Relaxed structures: Bi(0001) on ZrSiO4(101) (zircon structure)

The metal film is strained to fit the substrate, and the learned potential PET-MAD placed it. DFT then relaxed the substrate's upper half and the film's two nearest planes, with the rest of the film rigid.

The substrate's slab alone (80 O, 20 Si and 20 Zr atoms), relaxed in r2SCAN+rVV10:
120
Lattice="-7.1605 5.308 0 -6.2567 -15.924 0 0 0 30.724" pbc="T T F"
O -10.004 -12.714 5.5
O -8.449 -10.617 5.5
O -11.617 -7.406 5.5
O -6.069 -7.406 5.5
O -10.062 -5.309 5.5
O -4.514 -5.309 5.5
O -7.682 -2.098 5.5
O -2.135 -2.098 5.5
O -6.127 -0.001 5.5
O -0.579 -0.001 5.5
Zr -12.609 -9.158 5.588
Zr -7.061 -9.158 5.588
Zr -8.674 -3.85 5.588
Zr -3.127 -3.85 5.588
Zr -4.74 1.458 5.588
O -7.072 -13.263 5.89
O -8.684 -7.955 5.89
O -3.137 -7.955 5.89
O -4.75 -2.647 5.89
O -6.362 2.661 5.89
Si -9.703 -11.312 6.243
Si -11.316 -6.004 6.243
Si -5.768 -6.004 6.243
Si -7.381 -0.696 6.243
Si -1.833 -0.696 6.243
O -11.043 -10.319 6.271
O -5.495 -10.319 6.271
O -7.108 -5.011 6.271
O -8.721 0.297 6.271
O -3.173 0.297 6.271
Si -7.011 -13.308 7.475
Si -8.624 -8 7.475
Si -10.237 -2.692 7.475
Si -4.689 -2.692 7.475
Si -6.302 2.616 7.475
O -5.681 -14.295 7.636
O -7.294 -8.987 7.636
O -8.907 -3.679 7.636
O -3.359 -3.679 7.636
O -4.972 1.629 7.636
O -9.578 -11.405 7.909
O -11.191 -6.097 7.909
O -5.643 -6.097 7.909
O -7.256 -0.789 7.909
O -1.708 -0.789 7.909
O -8.288 -13.887 8.271
O -6.828 -11.919 8.271
O -9.901 -8.579 8.271
O -4.353 -8.579 8.271
O -8.441 -6.611 8.271
O -2.894 -6.611 8.271
O -5.966 -3.271 8.271
O -4.506 -1.303 8.271
O -7.579 2.037 8.271
O -6.119 4.005 8.271
Zr -11.321 -10.113 8.592
Zr -5.774 -10.113 8.592
Zr -7.386 -4.805 8.592
Zr -8.999 0.503 8.592
Zr -3.452 0.503 8.592
Zr -8.63 -12.109 9.66
Zr -10.242 -6.801 9.66
Zr -4.695 -6.801 9.66
Zr -6.308 -1.493 9.66
Zr -0.76 -1.493 9.66
O -13.091 -10.328 9.989
O -7.543 -10.328 9.989
O -11.63 -8.358 9.989
O -6.082 -8.358 9.989
O -9.156 -5.02 9.989
O -3.608 -5.02 9.989
O -7.695 -3.05 9.989
O -2.147 -3.05 9.989
O -5.221 0.288 9.989
O -3.76 2.258 9.989
O -10.343 -10.838 10.377
O -4.796 -10.838 10.377
O -6.408 -5.53 10.377
O -8.021 -0.222 10.377
O -2.474 -0.222 10.377
O -7.088 -13.252 10.63
O -8.7 -7.944 10.63
O -3.153 -7.944 10.63
O -4.766 -2.636 10.63
O -6.378 2.672 10.63
Si -5.756 -14.239 10.777
Si -7.368 -8.931 10.777
Si -8.981 -3.623 10.777
Si -3.434 -3.623 10.777
Si -5.047 1.685 10.777
O -8.881 -11.923 12.004
O -10.494 -6.615 12.004
O -4.946 -6.615 12.004
O -6.559 -1.307 12.004
O -1.012 -1.307 12.004
Si -10.216 -10.933 12.053
Si -4.668 -10.933 12.053
Si -6.281 -5.625 12.053
Si -7.894 -0.317 12.053
Si -2.346 -0.317 12.053
O -5.689 -14.289 12.363
O -7.301 -8.981 12.363
O -8.914 -3.673 12.363
O -3.367 -3.673 12.363
O -4.98 1.635 12.363
Zr -7.31 -13.087 12.671
Zr -8.923 -7.779 12.671
Zr -3.375 -7.779 12.671
Zr -4.988 -2.471 12.671
Zr -6.601 2.837 12.671
O -11.472 -11.628 12.786
O -5.924 -11.628 12.786
O -9.916 -9.53 12.786
O -4.369 -9.53 12.786
O -7.537 -6.32 12.786
O -5.981 -4.222 12.786
O -9.15 -1.012 12.786
O -3.602 -1.012 12.787
O -7.594 1.086 12.786
O -2.047 1.086 12.786

The strained film alone (48 Bi atoms), relaxed in r2SCAN+rVV10:
48
Lattice="-7.1605 5.308 0 -6.2567 -15.924 0 0 0 30.724" pbc="T T F"
Bi -5.66 -12.515 14.977
Bi -9.241 -9.861 14.977
Bi -4.991 -7.871 14.977
Bi -8.572 -5.217 14.977
Bi -4.322 -3.226 14.977
Bi -7.902 -0.572 14.977
Bi -3.653 1.418 14.977
Bi -7.233 4.072 14.977
Bi -7.28 -14.699 16.549
Bi -10.861 -12.045 16.549
Bi -6.611 -10.054 16.549
Bi -10.191 -7.4 16.55
Bi -5.942 -5.41 16.549
Bi -1.693 -3.419 16.549
Bi -9.522 -2.756 16.549
Bi -5.273 -0.765 16.549
Bi -8.145 -12.132 18.971
Bi -11.725 -9.478 18.971
Bi -7.476 -7.488 18.971
Bi -3.227 -5.497 18.971
Bi -11.056 -4.834 18.971
Bi -6.807 -2.843 18.971
Bi -2.558 -0.853 18.971
Bi -6.138 1.801 18.971
Bi -5.535 -12.353 20.584
Bi -9.116 -9.699 20.584
Bi -4.866 -7.709 20.584
Bi -8.447 -5.055 20.584
Bi -4.197 -3.064 20.584
Bi -7.777 -0.41 20.584
Bi -3.528 1.58 20.584
Bi -7.108 4.234 20.584
Bi -7.175 -14.565 22.982
Bi -10.755 -11.911 22.982
Bi -6.506 -9.921 22.982
Bi -10.086 -7.266 22.982
Bi -5.837 -5.276 22.982
Bi -1.587 -3.286 22.982
Bi -9.417 -2.622 22.982
Bi -5.168 -0.632 22.982
Bi -8.145 -12.132 24.595
Bi -11.725 -9.478 24.595
Bi -7.476 -7.488 24.595
Bi -3.227 -5.497 24.595
Bi -11.056 -4.834 24.595
Bi -6.807 -2.843 24.595
Bi -2.558 -0.853 24.595
Bi -6.138 1.801 24.595
